Relaxed structures from a DFT study of an adlayer of atomic Al on Al-terminated θ-CuAl2(001)

They can include metastable forms and reference structures, such as a clean host or a free molecule. Learned potentials proposed many of the starting structures, and made any amorphous part.

A slab (Al76Cu24), relaxed in rev-vdW-DF2 with the first 48 atoms held:
100
Lattice="12.0884 0 0 0 12.0884 0 0 0 22.5" pbc="T T F"
Al 3.979 0.957 6
Al 10.023 0.957 6
Al 0.957 2.065 6
Al 7.001 2.065 6
Al 5.088 3.979 6
Al 11.132 3.979 6
Al 2.065 5.088 6
Al 8.11 5.088 6
Al 3.979 7.001 6
Al 10.023 7.001 6
Al 0.957 8.11 6
Al 7.001 8.11 6
Al 5.088 10.023 6
Al 11.132 10.023 6
Al 2.065 11.132 6
Al 8.11 11.132 6
Cu 0 0 7.218
Cu 6.044 0 7.218
Cu 3.022 3.022 7.218
Cu 9.066 3.022 7.218
Cu 0 6.044 7.218
Cu 6.044 6.044 7.218
Cu 3.022 9.066 7.218
Cu 9.066 9.066 7.218
Al 2.065 0.957 8.435
Al 8.11 0.957 8.435
Al 5.088 2.065 8.435
Al 11.132 2.065 8.435
Al 0.957 3.979 8.435
Al 7.001 3.979 8.435
Al 3.979 5.088 8.435
Al 10.023 5.088 8.435
Al 2.065 7.001 8.435
Al 8.11 7.001 8.435
Al 5.088 8.11 8.435
Al 11.132 8.11 8.435
Al 0.957 10.023 8.435
Al 7.001 10.023 8.435
Al 3.979 11.132 8.435
Al 10.023 11.132 8.435
Cu 0 0 9.653
Cu 6.044 0 9.653
Cu 3.022 3.022 9.653
Cu 9.066 3.022 9.653
Cu 0 6.044 9.653
Cu 6.044 6.044 9.653
Cu 3.022 9.066 9.653
Cu 9.066 9.066 9.653
Al 10.027 0.959 10.845
Al 0.954 2.086 10.839
Al 6.996 2.071 10.84
Al 8.141 5.105 10.842
Al 3.923 6.962 10.793
Al 10.045 7 10.817
Al 7.031 8.076 10.821
Al 5.102 10.019 10.821
Al 11.161 9.998 10.812
Al 8.127 11.13 10.817
Al 3.99 0.94 10.856
Al 5.092 3.982 10.859
Al 11.128 4.013 10.856
Al 2.041 5.055 10.856
Al 0.975 8.095 10.862
Al 2.053 11.128 10.859
Cu 3.04 3.017 12.091
Cu 9.095 3.05 12.077
Cu 6.074 6.016 12.113
Cu 0.019 6.066 12.12
Cu 9.123 9.035 12.089
Cu 2.994 9.077 12.084
Cu 6.08 12.03 12.144
Cu 12.066 12.081 12.129
Al 5.072 8.121 12.978
Al 8.13 0.992 13.104
Al 11.265 2.181 13.11
Al 11.165 8.112 13.148
Al 7.086 9.839 13.08
Al 2.11 0.941 13.166
Al 5.153 2.081 13.16
Al 3.951 5.16 13.196
Al 8.3 6.968 13.159
Al 9.968 11.043 13.171
Al 4.033 11.088 13.246
Al 7.115 3.997 13.26
Al 0.962 4.129 13.273
Al 10.178 5.09 13.332
Al 2.001 6.988 13.289
Al 0.92 9.974 13.27
Al 11.893 0.102 14.736
Al 9.332 3.03 14.749
Al 2.873 3.124 14.719
Al 6.214 6.335 14.738
Al 3.101 8.884 14.781
Al 6.391 11.645 14.868
Al 5.335 3.916 15.393
Al 5.815 8.994 15.394
Al 2.198 11.331 15.43
Al 9.213 0.277 15.48
Al 4.159 0.908 15.506
Al 7.048 2.002 15.653

A slab (Al76Cu24), relaxed in rev-vdW-DF2 with the first 48 atoms held:
100
Lattice="12.0884 0 0 0 12.0884 0 0 0 22.5" pbc="T T F"
Al 3.979 0.957 6
Al 10.023 0.957 6
Al 0.957 2.065 6
Al 7.001 2.065 6
Al 5.088 3.979 6
Al 11.132 3.979 6
Al 2.065 5.088 6
Al 8.11 5.088 6
Al 3.979 7.001 6
Al 10.023 7.001 6
Al 0.957 8.11 6
Al 7.001 8.11 6
Al 5.088 10.023 6
Al 11.132 10.023 6
Al 2.065 11.132 6
Al 8.11 11.132 6
Cu 0 0 7.218
Cu 6.044 0 7.218
Cu 3.022 3.022 7.218
Cu 9.066 3.022 7.218
Cu 0 6.044 7.218
Cu 6.044 6.044 7.218
Cu 3.022 9.066 7.218
Cu 9.066 9.066 7.218
Al 2.065 0.957 8.435
Al 8.11 0.957 8.435
Al 5.088 2.065 8.435
Al 11.132 2.065 8.435
Al 0.957 3.979 8.435
Al 7.001 3.979 8.435
Al 3.979 5.088 8.435
Al 10.023 5.088 8.435
Al 2.065 7.001 8.435
Al 8.11 7.001 8.435
Al 5.088 8.11 8.435
Al 11.132 8.11 8.435
Al 0.957 10.023 8.435
Al 7.001 10.023 8.435
Al 3.979 11.132 8.435
Al 10.023 11.132 8.435
Cu 0 0 9.653
Cu 6.044 0 9.653
Cu 3.022 3.022 9.653
Cu 9.066 3.022 9.653
Cu 0 6.044 9.653
Cu 6.044 6.044 9.653
Cu 3.022 9.066 9.653
Cu 9.066 9.066 9.653
Al 10.002 0.924 10.774
Al 0.968 2.049 10.807
Al 6.967 2.105 10.824
Al 11.129 3.985 10.792
Al 2.11 5.128 10.817
Al 10.004 7.012 10.841
Al 6.99 8.087 10.818
Al 5.07 10.003 10.843
Al 11.147 9.996 10.816
Al 8.089 11.116 10.836
Al 3.98 0.937 10.87
Al 5.067 3.991 10.879
Al 8.082 5.095 10.862
Al 3.989 7.014 10.868
Al 0.95 8.093 10.87
Al 2.05 11.107 10.882
Cu 0.016 0.001 12.114
Cu 3.036 2.997 12.087
Cu 9.055 3.048 12.092
Cu 6.017 6 12.149
Cu 12.048 6.061 12.094
Cu 2.981 9.046 12.109
Cu 9.042 9.063 12.1
Cu 6.047 12.078 12.126
Al 11.147 2.118 13
Al 0.934 3.966 12.99
Al 8.181 0.969 13.053
Al 9.907 5.173 13.08
Al 6.839 9.846 13.096
Al 10.055 11.13 13.073
Al 2.074 0.959 13.206
Al 5.154 2.138 13.231
Al 7.928 7.067 13.238
Al 4.008 11.051 13.249
Al 3.989 5.097 13.269
Al 2.002 6.941 13.278
Al 4.998 7.939 13.316
Al 11.105 8.13 13.287
Al 0.881 9.984 13.253
Al 7.031 4.017 13.351
Al 6.36 11.97 14.742
Al 9.217 3.015 14.826
Al 2.893 3.179 14.767
Al 12.051 5.856 14.784
Al 3.011 8.859 14.789
Al 8.948 9.294 14.76
Al 11.862 0.238 14.856
Al 0.038 3.054 15.348
Al 9.582 6.732 15.315
Al 9.114 0.039 15.407
Al 4.002 0.837 15.444
Al 2.113 11.232 15.474

A slab (Al76Cu24), relaxed in rev-vdW-DF2 with the first 48 atoms held:
100
Lattice="12.0884 0 0 0 12.0884 0 0 0 22.5" pbc="T T F"
Al 3.979 0.957 6
Al 10.023 0.957 6
Al 0.957 2.065 6
Al 7.001 2.065 6
Al 5.088 3.979 6
Al 11.132 3.979 6
Al 2.065 5.088 6
Al 8.11 5.088 6
Al 3.979 7.001 6
Al 10.023 7.001 6
Al 0.957 8.11 6
Al 7.001 8.11 6
Al 5.088 10.023 6
Al 11.132 10.023 6
Al 2.065 11.132 6
Al 8.11 11.132 6
Cu 0 0 7.218
Cu 6.044 0 7.218
Cu 3.022 3.022 7.218
Cu 9.066 3.022 7.218
Cu 0 6.044 7.218
Cu 6.044 6.044 7.218
Cu 3.022 9.066 7.218
Cu 9.066 9.066 7.218
Al 2.065 0.957 8.435
Al 8.11 0.957 8.435
Al 5.088 2.065 8.435
Al 11.132 2.065 8.435
Al 0.957 3.979 8.435
Al 7.001 3.979 8.435
Al 3.979 5.088 8.435
Al 10.023 5.088 8.435
Al 2.065 7.001 8.435
Al 8.11 7.001 8.435
Al 5.088 8.11 8.435
Al 11.132 8.11 8.435
Al 0.957 10.023 8.435
Al 7.001 10.023 8.435
Al 3.979 11.132 8.435
Al 10.023 11.132 8.435
Cu 0 0 9.653
Cu 6.044 0 9.653
Cu 3.022 3.022 9.653
Cu 9.066 3.022 9.653
Cu 0 6.044 9.653
Cu 6.044 6.044 9.653
Cu 3.022 9.066 9.653
Cu 9.066 9.066 9.653
Al 3.964 0.945 10.845
Al 10.015 0.958 10.819
Al 0.954 2.093 10.83
Al 6.994 2.081 10.823
Al 11.12 4.018 10.848
Al 8.139 5.11 10.83
Al 7.014 8.075 10.845
Al 5.089 10.007 10.835
Al 11.166 9.978 10.8
Al 8.085 11.119 10.811
Al 5.077 3.994 10.852
Al 2.059 5.084 10.855
Al 3.966 6.998 10.86
Al 10.03 7.014 10.858
Al 0.975 8.078 10.856
Al 2.05 11.125 10.861
Cu 3.035 3.026 12.095
Cu 9.086 3.034 12.083
Cu 6.054 6.03 12.111
Cu 12.068 6.073 12.116
Cu 3.001 9.056 12.091
Cu 9.071 9.064 12.074
Cu 6.048 12.063 12.098
Cu 12.071 12.086 12.115
Al 9.935 11.156 12.999
Al 11.301 2.218 13.071
Al 6.978 9.875 13.111
Al 2.053 0.98 13.215
Al 8.096 1.038 13.158
Al 5.128 2.054 13.155
Al 7.086 3.991 13.195
Al 3.945 5.165 13.2
Al 10.075 5.158 13.246
Al 5.049 8.109 13.242
Al 0.856 9.935 13.191
Al 3.947 11.082 13.213
Al 0.983 4.175 13.294
Al 1.961 6.967 13.262
Al 8.178 7.016 13.269
Al 11.089 8.033 13.299
Al 11.764 0.126 14.73
Al 9.399 3.073 14.716
Al 2.905 3.172 14.74
Al 6.2 11.817 14.683
Al 6.129 6.181 14.76
Al 2.973 8.861 14.764
Al 9.088 9.134 14.773
Al 5.483 3.672 15.381
Al 2.037 11.246 15.42
Al 3.952 0.842 15.488
Al 9.062 11.849 15.457
Al 7.355 1.859 15.83

A slab (Al80Cu24), relaxed in rev-vdW-DF2 with the first 48 atoms held:
104
Lattice="12.0884 0 0 0 12.0884 0 0 0 22.5" pbc="T T F"
Al 3.979 0.957 6
Al 10.023 0.957 6
Al 0.957 2.065 6
Al 7.001 2.065 6
Al 5.088 3.979 6
Al 11.132 3.979 6
Al 2.065 5.088 6
Al 8.11 5.088 6
Al 3.979 7.001 6
Al 10.023 7.001 6
Al 0.957 8.11 6
Al 7.001 8.11 6
Al 5.088 10.023 6
Al 11.132 10.023 6
Al 2.065 11.132 6
Al 8.11 11.132 6
Cu 0 0 7.218
Cu 6.044 0 7.218
Cu 3.022 3.022 7.218
Cu 9.066 3.022 7.218
Cu 0 6.044 7.218
Cu 6.044 6.044 7.218
Cu 3.022 9.066 7.218
Cu 9.066 9.066 7.218
Al 2.065 0.957 8.435
Al 8.11 0.957 8.435
Al 5.088 2.065 8.435
Al 11.132 2.065 8.435
Al 0.957 3.979 8.435
Al 7.001 3.979 8.435
Al 3.979 5.088 8.435
Al 10.023 5.088 8.435
Al 2.065 7.001 8.435
Al 8.11 7.001 8.435
Al 5.088 8.11 8.435
Al 11.132 8.11 8.435
Al 0.957 10.023 8.435
Al 7.001 10.023 8.435
Al 3.979 11.132 8.435
Al 10.023 11.132 8.435
Cu 0 0 9.653
Cu 6.044 0 9.653
Cu 3.022 3.022 9.653
Cu 9.066 3.022 9.653
Cu 0 6.044 9.653
Cu 6.044 6.044 9.653
Cu 3.022 9.066 9.653
Cu 9.066 9.066 9.653
Al 10.005 0.938 10.823
Al 0.988 2.075 10.809
Al 6.971 2.094 10.819
Al 11.163 3.995 10.757
Al 8.06 5.033 10.834
Al 2.08 5.096 10.825
Al 3.948 6.973 10.821
Al 10.01 6.991 10.808
Al 6.987 8.114 10.782
Al 5.087 10.026 10.811
Al 8.113 11.136 10.825
Al 2.074 11.156 10.84
Al 4.023 0.998 10.869
Al 5.062 3.993 10.891
Al 0.977 8.102 10.888
Al 11.152 10.011 10.865
Cu 6.059 0.018 12.131
Cu 12.062 0.052 12.124
Cu 3.067 3.03 12.13
Cu 9.055 3.004 12.086
Cu 6.018 5.982 12.099
Cu 12.086 6.099 12.141
Cu 3.017 9.066 12.117
Cu 9.055 9.051 12.13
Al 11.262 2.311 12.938
Al 9.991 5.073 13.003
Al 8.111 6.912 12.994
Al 5.141 8.076 13.016
Al 2.079 0.948 13.145
Al 6.984 9.988 13.094
Al 3.978 11.147 13.1
Al 8.081 1.022 13.155
Al 1.111 4.155 13.191
Al 11.098 8.165 13.215
Al 0.941 10.105 13.219
Al 9.954 11.142 13.155
Al 5.188 2.133 13.306
Al 2.127 6.936 13.273
Al 7.083 4.011 13.388
Al 4.046 5.056 13.455
Al 11.855 0.435 14.75
Al 2.938 2.998 14.841
Al 9.313 2.952 14.843
Al 6.132 6.218 14.847
Al 3.243 9.041 14.751
Al 11.736 5.872 14.922
Al 8.753 8.71 14.939
Al 6.179 11.922 14.864
Al 8.86 5.756 15.345
Al 3.605 0.445 15.402
Al 0.08 3.112 15.417
Al 0.711 8.3 15.377
Al 5.968 9.006 15.408
Al 8.958 0.173 15.522
Al 10.859 10.199 15.671
Al 1.552 10.886 15.861

A slab (Al80Cu24), relaxed in rev-vdW-DF2 with the first 48 atoms held:
104
Lattice="12.0884 0 0 0 12.0884 0 0 0 22.5" pbc="T T F"
Al 3.979 0.957 6
Al 10.023 0.957 6
Al 0.957 2.065 6
Al 7.001 2.065 6
Al 5.088 3.979 6
Al 11.132 3.979 6
Al 2.065 5.088 6
Al 8.11 5.088 6
Al 3.979 7.001 6
Al 10.023 7.001 6
Al 0.957 8.11 6
Al 7.001 8.11 6
Al 5.088 10.023 6
Al 11.132 10.023 6
Al 2.065 11.132 6
Al 8.11 11.132 6
Cu 0 0 7.218
Cu 6.044 0 7.218
Cu 3.022 3.022 7.218
Cu 9.066 3.022 7.218
Cu 0 6.044 7.218
Cu 6.044 6.044 7.218
Cu 3.022 9.066 7.218
Cu 9.066 9.066 7.218
Al 2.065 0.957 8.435
Al 8.11 0.957 8.435
Al 5.088 2.065 8.435
Al 11.132 2.065 8.435
Al 0.957 3.979 8.435
Al 7.001 3.979 8.435
Al 3.979 5.088 8.435
Al 10.023 5.088 8.435
Al 2.065 7.001 8.435
Al 8.11 7.001 8.435
Al 5.088 8.11 8.435
Al 11.132 8.11 8.435
Al 0.957 10.023 8.435
Al 7.001 10.023 8.435
Al 3.979 11.132 8.435
Al 10.023 11.132 8.435
Cu 0 0 9.653
Cu 6.044 0 9.653
Cu 3.022 3.022 9.653
Cu 9.066 3.022 9.653
Cu 0 6.044 9.653
Cu 6.044 6.044 9.653
Cu 3.022 9.066 9.653
Cu 9.066 9.066 9.653
Al 3.976 0.994 10.804
Al 0.953 2.074 10.813
Al 6.972 2.062 10.838
Al 11.164 3.947 10.815
Al 8.133 5.106 10.799
Al 3.962 6.981 10.821
Al 10.05 7.022 10.846
Al 6.991 8.094 10.805
Al 5.077 9.998 10.799
Al 11.148 9.976 10.795
Al 2.05 11.156 10.775
Al 8.118 11.166 10.827
Al 10.043 0.993 10.865
Al 5.054 4.006 10.859
Al 2.056 5.079 10.898
Al 0.998 8.059 10.862
Cu 9.067 3.004 12.105
Cu 3.026 3.064 12.128
Cu 0.043 6.044 12.117
Cu 6.06 6.028 12.122
Cu 3.018 9.086 12.117
Cu 9.045 9.083 12.129
Cu 5.998 12.047 12.123
Cu 12.059 12.069 12.113
Al 6.946 3.894 13.04
Al 10.065 5.08 13.029
Al 0.864 9.919 12.99
Al 6.814 9.867 12.997
Al 3.744 11.311 12.95
Al 8.169 6.986 13.108
Al 9.95 11.199 13.053
Al 7.981 0.963 13.231
Al 1.881 1.134 13.194
Al 5.035 1.966 13.232
Al 4.929 7.941 13.22
Al 11.124 1.992 13.349
Al 0.917 3.913 13.333
Al 3.931 5.171 13.279
Al 11.005 8.052 13.296
Al 2.075 7.09 13.374
Al 9.063 3.11 14.74
Al 3.046 3.01 14.846
Al 12.068 5.973 14.773
Al 6.268 6.101 14.841
Al 8.842 9.376 14.793
Al 5.726 11.671 14.832
Al 0.167 11.8 14.844
Al 3.297 9.429 14.891
Al 2.987 0.179 15.419
Al 9.63 0.333 15.419
Al 5.692 3.53 15.41
Al 9.067 5.747 15.409
Al 0.745 8.706 15.372
Al 6.087 8.92 15.429
Al 7.261 1.438 15.924
Al 10.523 7.822 16.126

A slab (Al80Cu24), relaxed in rev-vdW-DF2 with the first 48 atoms held:
104
Lattice="12.0884 0 0 0 12.0884 0 0 0 22.5" pbc="T T F"
Al 3.979 0.957 6
Al 10.023 0.957 6
Al 0.957 2.065 6
Al 7.001 2.065 6
Al 5.088 3.979 6
Al 11.132 3.979 6
Al 2.065 5.088 6
Al 8.11 5.088 6
Al 3.979 7.001 6
Al 10.023 7.001 6
Al 0.957 8.11 6
Al 7.001 8.11 6
Al 5.088 10.023 6
Al 11.132 10.023 6
Al 2.065 11.132 6
Al 8.11 11.132 6
Cu 0 0 7.218
Cu 6.044 0 7.218
Cu 3.022 3.022 7.218
Cu 9.066 3.022 7.218
Cu 0 6.044 7.218
Cu 6.044 6.044 7.218
Cu 3.022 9.066 7.218
Cu 9.066 9.066 7.218
Al 2.065 0.957 8.435
Al 8.11 0.957 8.435
Al 5.088 2.065 8.435
Al 11.132 2.065 8.435
Al 0.957 3.979 8.435
Al 7.001 3.979 8.435
Al 3.979 5.088 8.435
Al 10.023 5.088 8.435
Al 2.065 7.001 8.435
Al 8.11 7.001 8.435
Al 5.088 8.11 8.435
Al 11.132 8.11 8.435
Al 0.957 10.023 8.435
Al 7.001 10.023 8.435
Al 3.979 11.132 8.435
Al 10.023 11.132 8.435
Cu 0 0 9.653
Cu 6.044 0 9.653
Cu 3.022 3.022 9.653
Cu 9.066 3.022 9.653
Cu 0 6.044 9.653
Cu 6.044 6.044 9.653
Cu 3.022 9.066 9.653
Cu 9.066 9.066 9.653
Al 3.982 0.934 10.803
Al 10.059 0.967 10.844
Al 0.924 2.095 10.825
Al 6.972 2.105 10.773
Al 5.06 4.025 10.834
Al 2.073 5.073 10.829
Al 8.14 5.112 10.81
Al 3.996 7.001 10.835
Al 10.019 6.998 10.814
Al 0.963 8.059 10.824
Al 5.099 9.989 10.849
Al 11.124 9.997 10.79
Al 2.077 11.128 10.819
Al 8.115 11.136 10.818
Al 11.121 3.999 10.883
Al 7.012 8.098 10.87
Cu 6.041 0.004 12.114
Cu 3.029 3.002 12.104
Cu 9.109 3.036 12.097
Cu 0.024 6.009 12.135
Cu 6.058 6.068 12.115
Cu 2.991 9.038 12.114
Cu 9.032 9.091 12.13
Cu 0.037 12.08 12.132
Al 8.166 0.932 12.977
Al 5.134 2.134 13.043
Al 7.039 3.996 13.049
Al 0.786 9.844 12.963
Al 2.15 0.897 13.06
Al 2.21 6.842 13.129
Al 10.066 11.155 13.14
Al 1.014 3.947 13.21
Al 8.183 6.952 13.236
Al 10.969 7.973 13.169
Al 6.894 9.989 13.168
Al 4.016 11.056 13.185
Al 11.146 2.004 13.275
Al 4.046 4.988 13.312
Al 10.052 5.069 13.346
Al 4.952 8.033 13.312
Al 6.07 0.289 14.807
Al 3.064 2.892 14.841
Al 8.864 2.921 14.774
Al 6.108 5.912 14.798
Al 0.181 6.261 14.82
Al 2.63 9.028 14.769
Al 9.145 9.242 14.845
Al 0.29 11.826 14.809
Al 6.004 3.171 15.403
Al 11.542 3.766 15.409
Al 11.959 9.056 15.417
Al 8.713 11.992 15.384
Al 3.007 0.165 15.489
Al 6.664 8.431 15.457
Al 4.772 10.209 15.789
Al 10.77 1.408 16.087

A slab (Al84Cu24), relaxed in rev-vdW-DF2 with the first 48 atoms held:
108
Lattice="12.0884 0 0 0 12.0884 0 0 0 22.5" pbc="T T F"
Al 3.979 0.957 6
Al 10.023 0.957 6
Al 0.957 2.065 6
Al 7.001 2.065 6
Al 5.088 3.979 6
Al 11.132 3.979 6
Al 2.065 5.088 6
Al 8.11 5.088 6
Al 3.979 7.001 6
Al 10.023 7.001 6
Al 0.957 8.11 6
Al 7.001 8.11 6
Al 5.088 10.023 6
Al 11.132 10.023 6
Al 2.065 11.132 6
Al 8.11 11.132 6
Cu 0 0 7.218
Cu 6.044 0 7.218
Cu 3.022 3.022 7.218
Cu 9.066 3.022 7.218
Cu 0 6.044 7.218
Cu 6.044 6.044 7.218
Cu 3.022 9.066 7.218
Cu 9.066 9.066 7.218
Al 2.065 0.957 8.435
Al 8.11 0.957 8.435
Al 5.088 2.065 8.435
Al 11.132 2.065 8.435
Al 0.957 3.979 8.435
Al 7.001 3.979 8.435
Al 3.979 5.088 8.435
Al 10.023 5.088 8.435
Al 2.065 7.001 8.435
Al 8.11 7.001 8.435
Al 5.088 8.11 8.435
Al 11.132 8.11 8.435
Al 0.957 10.023 8.435
Al 7.001 10.023 8.435
Al 3.979 11.132 8.435
Al 10.023 11.132 8.435
Cu 0 0 9.653
Cu 6.044 0 9.653
Cu 3.022 3.022 9.653
Cu 9.066 3.022 9.653
Cu 0 6.044 9.653
Cu 6.044 6.044 9.653
Cu 3.022 9.066 9.653
Cu 9.066 9.066 9.653
Al 10.014 0.948 10.79
Al 0.978 2.055 10.803
Al 6.986 2.058 10.811
Al 5.107 3.961 10.822
Al 11.139 3.972 10.795
Al 2.079 5.123 10.791
Al 8.107 5.109 10.778
Al 3.984 7.024 10.838
Al 10.02 7.037 10.849
Al 5.068 10.006 10.818
Al 11.146 10 10.811
Al 2.086 11.142 10.828
Al 8.104 11.13 10.827
Al 3.988 0.956 10.861
Al 0.958 8.092 10.882
Al 7.003 8.079 10.856
Cu 0.017 0.03 12.101
Cu 3.048 3.011 12.111
Cu 9.056 3.011 12.098
Cu 12.037 6.06 12.144
Cu 6.035 12.083 12.122
Cu 6.058 6.025 12.156
Cu 3.001 9.048 12.165
Cu 9.059 9.076 12.158
Al 11.147 2.114 13.042
Al 0.938 3.949 13.02
Al 3.863 5.168 13.006
Al 9.826 5.178 12.955
Al 6.819 9.879 13.009
Al 0.882 10.008 13.03
Al 8.102 0.963 13.11
Al 6.995 3.923 13.09
Al 10.043 11.214 13.067
Al 2.044 1.003 13.21
Al 3.964 11.169 13.19
Al 5.054 2.019 13.273
Al 4.949 7.94 13.298
Al 1.897 7.033 13.373
Al 8.011 7.136 13.391
Al 11.06 8.078 13.356
Al 2.931 3.254 14.807
Al 11.808 5.654 14.8
Al 8.962 9.461 14.8
Al 6.292 11.934 14.811
Al 11.955 0.21 14.894
Al 9.215 2.843 14.87
Al 6.024 5.815 14.912
Al 2.959 9.103 14.899
Al 0.102 2.966 15.406
Al 8.873 5.414 15.418
Al 9.123 0.06 15.461
Al 6.444 3.048 15.541
Al 3.382 5.932 15.512
Al 5.72 9.335 15.457
Al 0.056 9.669 15.501
Al 2.496 11.693 15.49
Al 4.42 1.369 15.949
Al 10.459 7.599 16.122
Al 1.262 7.34 16.193
Al 7.649 7.633 16.273

A slab (Al84Cu24), relaxed in rev-vdW-DF2 with the first 48 atoms held:
108
Lattice="12.0884 0 0 0 12.0884 0 0 0 22.5" pbc="T T F"
Al 3.979 0.957 6
Al 10.023 0.957 6
Al 0.957 2.065 6
Al 7.001 2.065 6
Al 5.088 3.979 6
Al 11.132 3.979 6
Al 2.065 5.088 6
Al 8.11 5.088 6
Al 3.979 7.001 6
Al 10.023 7.001 6
Al 0.957 8.11 6
Al 7.001 8.11 6
Al 5.088 10.023 6
Al 11.132 10.023 6
Al 2.065 11.132 6
Al 8.11 11.132 6
Cu 0 0 7.218
Cu 6.044 0 7.218
Cu 3.022 3.022 7.218
Cu 9.066 3.022 7.218
Cu 0 6.044 7.218
Cu 6.044 6.044 7.218
Cu 3.022 9.066 7.218
Cu 9.066 9.066 7.218
Al 2.065 0.957 8.435
Al 8.11 0.957 8.435
Al 5.088 2.065 8.435
Al 11.132 2.065 8.435
Al 0.957 3.979 8.435
Al 7.001 3.979 8.435
Al 3.979 5.088 8.435
Al 10.023 5.088 8.435
Al 2.065 7.001 8.435
Al 8.11 7.001 8.435
Al 5.088 8.11 8.435
Al 11.132 8.11 8.435
Al 0.957 10.023 8.435
Al 7.001 10.023 8.435
Al 3.979 11.132 8.435
Al 10.023 11.132 8.435
Cu 0 0 9.653
Cu 6.044 0 9.653
Cu 3.022 3.022 9.653
Cu 9.066 3.022 9.653
Cu 0 6.044 9.653
Cu 6.044 6.044 9.653
Cu 3.022 9.066 9.653
Cu 9.066 9.066 9.653
Al 10.026 0.96 10.788
Al 6.98 2.079 10.811
Al 5.1 3.959 10.812
Al 11.134 3.975 10.815
Al 2.062 5.084 10.789
Al 3.982 7.004 10.789
Al 0.945 8.13 10.812
Al 6.998 8.113 10.815
Al 11.152 10.009 10.811
Al 8.106 11.129 10.788
Al 3.968 0.946 10.875
Al 0.996 2.025 10.865
Al 8.117 5.095 10.854
Al 10.015 6.992 10.854
Al 5.048 10.064 10.865
Al 2.076 11.142 10.876
Cu 6.019 0.006 12.136
Cu 3.025 2.997 12.136
Cu 9.061 3.045 12.114
Cu 6.067 6.039 12.114
Cu 12.066 6.049 12.114
Cu 9.071 9.043 12.114
Cu 3.019 9.092 12.136
Cu 0.025 12.082 12.136
Al 8.145 0.945 13.034
Al 0.927 3.952 13.05
Al 3.966 5.121 13.035
Al 2.078 6.968 13.036
Al 5.119 8.137 13.048
Al 9.988 11.143 13.034
Al 11.155 2.09 13.053
Al 6.979 10 13.054
Al 6.963 3.941 13.154
Al 11.17 8.148 13.152
Al 5.016 1.997 13.274
Al 10.026 5.083 13.284
Al 8.106 7.005 13.284
Al 1.03 10.092 13.277
Al 2.055 0.965 13.402
Al 3.99 11.124 13.402
Al 11.803 0.024 14.82
Al 9.101 2.77 14.833
Al 2.987 3.309 14.822
Al 0.25 6.009 14.831
Al 5.793 6.081 14.831
Al 3.059 8.78 14.82
Al 9.033 9.317 14.834
Al 6.33 12.066 14.823
Al 9.067 0 15.426
Al 11.77 3.342 15.366
Al 3.022 6.045 15.428
Al 6.363 8.746 15.366
Al 6.062 3.051 15.587
Al 8.14 5.119 15.579
Al 9.986 6.964 15.576
Al 12.063 9.034 15.587
Al 4.068 1.051 15.832
Al 1.965 11.026 15.849
Al 1.447 1.564 16.248
Al 4.594 10.521 16.248

A slab (Al84Cu24), relaxed in rev-vdW-DF2 with the first 48 atoms held:
108
Lattice="12.0884 0 0 0 12.0884 0 0 0 22.5" pbc="T T F"
Al 3.979 0.957 6
Al 10.023 0.957 6
Al 0.957 2.065 6
Al 7.001 2.065 6
Al 5.088 3.979 6
Al 11.132 3.979 6
Al 2.065 5.088 6
Al 8.11 5.088 6
Al 3.979 7.001 6
Al 10.023 7.001 6
Al 0.957 8.11 6
Al 7.001 8.11 6
Al 5.088 10.023 6
Al 11.132 10.023 6
Al 2.065 11.132 6
Al 8.11 11.132 6
Cu 0 0 7.218
Cu 6.044 0 7.218
Cu 3.022 3.022 7.218
Cu 9.066 3.022 7.218
Cu 0 6.044 7.218
Cu 6.044 6.044 7.218
Cu 3.022 9.066 7.218
Cu 9.066 9.066 7.218
Al 2.065 0.957 8.435
Al 8.11 0.957 8.435
Al 5.088 2.065 8.435
Al 11.132 2.065 8.435
Al 0.957 3.979 8.435
Al 7.001 3.979 8.435
Al 3.979 5.088 8.435
Al 10.023 5.088 8.435
Al 2.065 7.001 8.435
Al 8.11 7.001 8.435
Al 5.088 8.11 8.435
Al 11.132 8.11 8.435
Al 0.957 10.023 8.435
Al 7.001 10.023 8.435
Al 3.979 11.132 8.435
Al 10.023 11.132 8.435
Cu 0 0 9.653
Cu 6.044 0 9.653
Cu 3.022 3.022 9.653
Cu 9.066 3.022 9.653
Cu 0 6.044 9.653
Cu 6.044 6.044 9.653
Cu 3.022 9.066 9.653
Cu 9.066 9.066 9.653
Al 10.014 0.949 10.79
Al 0.978 2.054 10.804
Al 6.986 2.058 10.812
Al 5.106 3.961 10.821
Al 11.139 3.972 10.794
Al 2.078 5.123 10.791
Al 8.107 5.109 10.778
Al 3.983 7.023 10.837
Al 10.02 7.037 10.849
Al 5.068 10.006 10.818
Al 11.146 10 10.811
Al 2.086 11.142 10.829
Al 8.104 11.13 10.827
Al 3.988 0.955 10.86
Al 0.957 8.093 10.882
Al 7.003 8.079 10.856
Cu 0.017 0.03 12.101
Cu 3.048 3.01 12.111
Cu 9.056 3.011 12.098
Cu 12.037 6.06 12.144
Cu 6.035 12.082 12.122
Cu 6.058 6.025 12.156
Cu 3.001 9.049 12.164
Cu 9.059 9.076 12.158
Al 11.146 2.114 13.043
Al 0.937 3.948 13.019
Al 3.863 5.168 13.006
Al 9.826 5.178 12.955
Al 6.82 9.88 13.009
Al 0.882 10.008 13.031
Al 8.101 0.964 13.111
Al 6.994 3.923 13.089
Al 10.043 11.215 13.066
Al 2.042 1.004 13.214
Al 3.963 11.17 13.19
Al 5.053 2.018 13.272
Al 4.95 7.941 13.296
Al 1.897 7.033 13.372
Al 8.011 7.136 13.391
Al 11.06 8.078 13.356
Al 2.931 3.256 14.807
Al 11.809 5.654 14.8
Al 8.964 9.461 14.799
Al 6.292 11.934 14.811
Al 11.954 0.21 14.896
Al 9.214 2.844 14.871
Al 6.025 5.815 14.912
Al 2.959 9.103 14.897
Al 0.103 2.966 15.406
Al 8.877 5.416 15.419
Al 9.123 0.06 15.461
Al 6.442 3.046 15.54
Al 3.382 5.934 15.511
Al 5.722 9.333 15.456
Al 0.056 9.669 15.502
Al 2.493 11.691 15.493
Al 4.417 1.367 15.947
Al 10.46 7.598 16.121
Al 1.261 7.34 16.193
Al 7.652 7.633 16.273
